Relaxed structures: Cmcm YSi(001) on I-42m Cu2ZnGeS4(001)

5 cells of YSi(001) on 4 of Cu2ZnGeS4(001), with [010] along [100]; the film is strained by +0.0% and −1.6% in the plane and +0.8% along its normal. The learned potential PET-MAD placed the film on the substrate, for up to three pairs of terminations. DFT then relaxed up to 6 Å on each side of the interface, with the rest of the substrate held and the rest of the film rigid, and the same atoms of each slab alone.

The interface (40 Cu, 20 Ge, 80 S, 30 Si, 30 Y and 20 Zn atoms), relaxed in r2SCAN+rVV10:
220
Lattice="-10.5246 0 0 -5.2623 -10.5246 0 0 0 50.4" pbc="T T F"
Cu -13.164 -10.52 7.026
Cu -7.902 -10.52 7.026
Cu -7.902 -5.258 7.026
Cu -2.64 -5.258 7.026
S -14.569 -8.986 7.284
S -9.307 -8.986 7.284
S -11.755 -6.788 7.284
S -6.493 -6.788 7.284
S -9.307 -3.724 7.284
S -4.044 -3.724 7.284
S -6.493 -1.526 7.284
S -1.231 -1.526 7.284
Zn -10.528 -10.521 8.617
Zn -5.266 -10.521 8.617
Zn -10.528 -5.259 8.617
Zn -5.266 -5.259 8.617
Ge -13.159 -7.89 8.661
Ge -7.896 -7.89 8.661
Ge -7.896 -2.627 8.661
Ge -2.634 -2.627 8.661
S -11.888 -9.177 10.014
S -6.626 -9.177 10.014
S -9.165 -6.598 10.014
S -3.903 -6.598 10.014
S -11.888 -3.915 10.014
S -6.626 -3.915 10.014
S -9.165 -1.336 10.014
S -3.903 -1.336 10.014
Cu -13.154 -10.522 11.318
Cu -7.892 -10.522 11.318
Cu -10.52 -7.892 11.291
Cu -5.258 -7.892 11.291
Cu -7.892 -5.259 11.318
Cu -2.63 -5.259 11.318
Cu -10.52 -2.63 11.291
Cu -5.258 -2.63 11.291
S -14.511 -9.249 12.611
S -9.249 -9.249 12.611
S -11.801 -6.538 12.611
S -6.538 -6.538 12.611
S -9.249 -3.986 12.611
S -3.986 -3.986 12.611
S -6.538 -1.276 12.611
S -1.276 -1.276 12.611
Zn -13.156 -7.894 13.957
Zn -7.894 -7.894 13.957
Ge -10.525 -5.262 13.957
Ge -5.262 -5.262 13.957
Zn -7.893 -2.631 13.957
Zn -2.631 -2.631 13.957
Ge -5.262 0 13.957
Ge 0 0 13.957
S -11.801 -9.249 15.302
S -6.538 -9.249 15.302
S -9.249 -6.538 15.302
S -3.986 -6.538 15.302
S -11.801 -3.986 15.302
S -6.538 -3.986 15.302
S -9.249 -1.276 15.302
S -3.986 -1.276 15.302
Cu -10.525 -7.894 16.602
Cu -5.262 -7.894 16.602
Cu -7.894 -5.262 16.602
Cu -2.631 -5.262 16.602
Cu -10.525 -2.631 16.602
Cu -5.262 -2.631 16.602
Cu -7.893 0 16.602
Cu -2.631 0 16.602
S -14.432 -9.17 17.901
S -9.17 -9.17 17.901
S -11.88 -6.617 17.901
S -6.617 -6.617 17.901
S -9.17 -3.907 17.901
S -3.907 -3.907 17.901
S -6.617 -1.355 17.901
S -1.355 -1.355 17.901
Ge -13.156 -7.894 19.247
Ge -7.894 -7.894 19.247
Zn -10.525 -5.262 19.247
Zn -5.262 -5.262 19.247
Ge -7.893 -2.631 19.247
Ge -2.631 -2.631 19.247
Zn -5.262 0 19.247
Zn 0 0 19.247
S -11.88 -9.169 20.592
S -6.617 -9.169 20.592
S -9.169 -6.617 20.592
S -3.907 -6.617 20.592
S -11.88 -3.907 20.592
S -6.617 -3.907 20.592
S -9.17 -1.355 20.592
S -3.907 -1.355 20.592
Cu -10.525 -7.894 21.892
Cu -5.262 -7.894 21.892
Cu -7.894 -5.262 21.892
Cu -2.631 -5.262 21.892
Cu -10.525 -2.631 21.892
Cu -5.262 -2.631 21.892
Cu -7.893 0 21.892
Cu -2.631 0 21.892
S -14.511 -9.249 23.192
S -9.249 -9.249 23.192
S -11.801 -6.538 23.192
S -6.538 -6.538 23.192
S -9.249 -3.986 23.192
S -3.986 -3.986 23.192
S -6.538 -1.276 23.192
S -1.276 -1.276 23.192
Zn -13.156 -7.894 24.537
Zn -7.894 -7.894 24.537
Ge -10.525 -5.262 24.537
Ge -5.262 -5.262 24.537
Zn -7.893 -2.631 24.537
Zn -2.631 -2.631 24.537
Ge -5.262 0 24.537
Ge 0 0 24.537
S -11.801 -9.249 25.883
S -6.538 -9.249 25.883
S -9.249 -6.538 25.883
S -3.986 -6.538 25.883
S -11.801 -3.986 25.883
S -6.538 -3.986 25.883
S -9.249 -1.276 25.883
S -3.986 -1.276 25.883
Cu -13.175 -10.5 27.133
Cu -7.894 -10.517 27.181
Cu -10.56 -7.865 27.154
Cu -5.218 -7.927 27.204
Cu -7.795 -5.359 27.194
Cu -2.637 -5.262 27.21
Cu -5.229 -2.675 27.217
Cu -10.527 -2.633 27.166
S -9.163 -9.107 28.417
S -9.141 -3.951 28.37
S -6.63 -1.314 28.408
S -14.348 -9.163 28.507
S -11.869 -6.624 28.49
S -1.395 -1.398 28.455
S -6.54 -6.664 28.585
S -3.954 -3.991 28.594
Zn -5.25 -10.494 29.691
Zn -10.638 -10.358 29.703
Zn -10.482 -5.296 29.736
Ge -7.973 -2.579 29.686
Ge -7.95 -7.896 29.884
Ge -2.717 -2.584 29.853
Ge -13.368 -7.609 30.006
Zn -5.384 -5.248 30.036
S -4.014 -1.152 31.024
S -8.941 -6.337 31.138
S -6.55 -3.516 31.142
S -9.21 -1.376 31.081
S -6.681 -9.385 31.15
S -11.871 -3.879 31.186
S -11.577 -8.895 31.338
S -5.061 -6.409 32.209
Cu -2.698 -0.2 32.683
Cu -13.169 -8.743 32.936
Cu -2.623 -4.446 32.926
Cu -7.957 -2.392 32.861
Y -10.691 -6.774 33.21
Y -10.839 -2.374 33.387
Y -5.579 -0.289 33.406
Y -5.659 -8.726 33.578
Si -13.794 -6.561 33.699
Y -5.723 -4.292 33.68
Si -8.682 -8.736 33.826
Si -8.778 -4.48 33.776
Si -3.333 -2.379 33.825
Si -8.68 -0.235 33.801
Si -10.19 -8.714 35.636
Y -13.179 -8.698 35.739
Y -7.951 -6.572 35.652
Si -4.861 -6.561 35.655
Si -10.191 -4.458 35.66
Y -7.93 -2.346 35.713
Si -4.869 -2.313 35.664
Si -10.159 -0.273 35.665
Y -2.633 -0.269 35.709
Y -2.643 -4.449 35.76
Si -8.622 -8.669 37.646
Y -5.636 -8.672 37.621
Y -10.903 -6.574 37.602
Si -3.358 -6.568 37.629
Si -8.628 -4.468 37.637
Y -5.631 -4.45 37.612
Y -10.896 -2.354 37.637
Y -5.636 -0.25 37.633
Si -3.352 -2.352 37.676
Si -8.623 -0.252 37.661
Y -13.22 -8.675 39.577
Si -10.218 -8.671 39.563
Y -7.957 -6.57 39.577
Si -4.956 -6.566 39.563
Si -10.218 -4.461 39.563
Y -2.695 -4.465 39.577
Y -7.957 -2.36 39.577
Si -4.956 -2.356 39.563
Si -10.218 -0.251 39.563
Y -2.695 -0.255 39.577
Si -8.665 -8.672 41.514
Y -5.681 -8.674 41.521
Y -10.943 -6.569 41.521
Si -3.402 -6.567 41.514
Si -8.665 -4.462 41.514
Y -5.681 -4.464 41.521
Y -10.944 -2.359 41.521
Si -3.402 -2.357 41.514
Si -8.665 -0.252 41.514
Y -5.681 -0.254 41.521
Y -13.298 -8.673 43.435
Si -10.083 -8.673 43.445
Y -8.036 -6.568 43.435
Si -4.82 -6.568 43.445
Si -10.083 -4.463 43.445
Y -2.774 -4.463 43.435
Y -8.036 -2.358 43.435
Si -4.82 -2.358 43.445
Si -10.083 -0.253 43.445
Y -2.774 -0.254 43.435

The strained slab of Cmcm YSi(001) alone (30 Si and 30 Y atoms), relaxed in r2SCAN+rVV10:
60
Lattice="-10.5246 0 0 -5.2623 -10.5246 0 0 0 23.04" pbc="T T F"
Si -8.747 -8.668 6.635
Si -3.485 -6.563 6.635
Si -8.747 -4.458 6.635
Si -3.485 -2.353 6.635
Si -8.747 -0.249 6.635
Y -5.553 -8.675 6.657
Y -10.815 -6.57 6.657
Y -5.553 -4.465 6.657
Y -10.815 -2.36 6.657
Y -5.553 -0.255 6.657
Y -13.162 -8.674 8.572
Si -10.147 -8.677 8.581
Y -7.9 -6.569 8.572
Si -4.885 -6.572 8.581
Si -10.147 -4.467 8.581
Y -2.637 -4.464 8.572
Y -7.9 -2.359 8.572
Si -4.885 -2.362 8.581
Si -10.147 -0.257 8.581
Y -2.637 -0.255 8.572
Y -5.614 -8.672 10.537
Y -10.876 -6.567 10.537
Y -5.614 -4.462 10.537
Y -10.876 -2.357 10.537
Y -5.614 -0.252 10.537
Si -8.583 -8.673 10.559
Si -3.321 -6.568 10.559
Si -8.583 -4.463 10.559
Si -3.321 -2.358 10.559
Si -8.583 -0.253 10.559
Y -13.185 -8.676 12.486
Si -10.183 -8.672 12.471
Y -7.923 -6.571 12.486
Si -4.921 -6.567 12.471
Si -10.183 -4.462 12.471
Y -2.66 -4.466 12.486
Y -7.923 -2.361 12.486
Si -4.921 -2.357 12.471
Si -10.183 -0.253 12.471
Y -2.66 -0.257 12.486
Si -8.63 -8.673 14.422
Y -5.646 -8.675 14.429
Y -10.909 -6.57 14.429
Si -3.367 -6.568 14.422
Si -8.63 -4.463 14.422
Y -5.646 -4.465 14.429
Y -10.909 -2.361 14.429
Si -3.367 -2.358 14.422
Si -8.63 -0.253 14.422
Y -5.646 -0.256 14.429
Y -13.263 -8.675 16.343
Y -8.001 -6.57 16.343
Y -2.739 -4.465 16.343
Y -8.001 -2.36 16.343
Y -2.739 -0.255 16.343
Si -10.048 -8.674 16.354
Si -4.785 -6.569 16.354
Si -10.048 -4.464 16.354
Si -4.785 -2.359 16.354
Si -10.048 -0.255 16.354
